Relaxed crystal structures

Mg5Ta3N8 (R-3m), relaxed in PBEsol:
{"group": "R-3m", "cell": {"a": 6.137, "c": 15.144}, "sites": [["Mg", "3a", 0, 0, 0], ["Mg", "3b", 0, 0, 0.5], ["Mg", "9d", 0.5, 0, 0.5], ["Ta", "9e", 0.5, 0, 0], ["N", "6c", 0, 0, 0.2537], ["N", "18h", 0.1614, 0.8386, 0.5884]]}
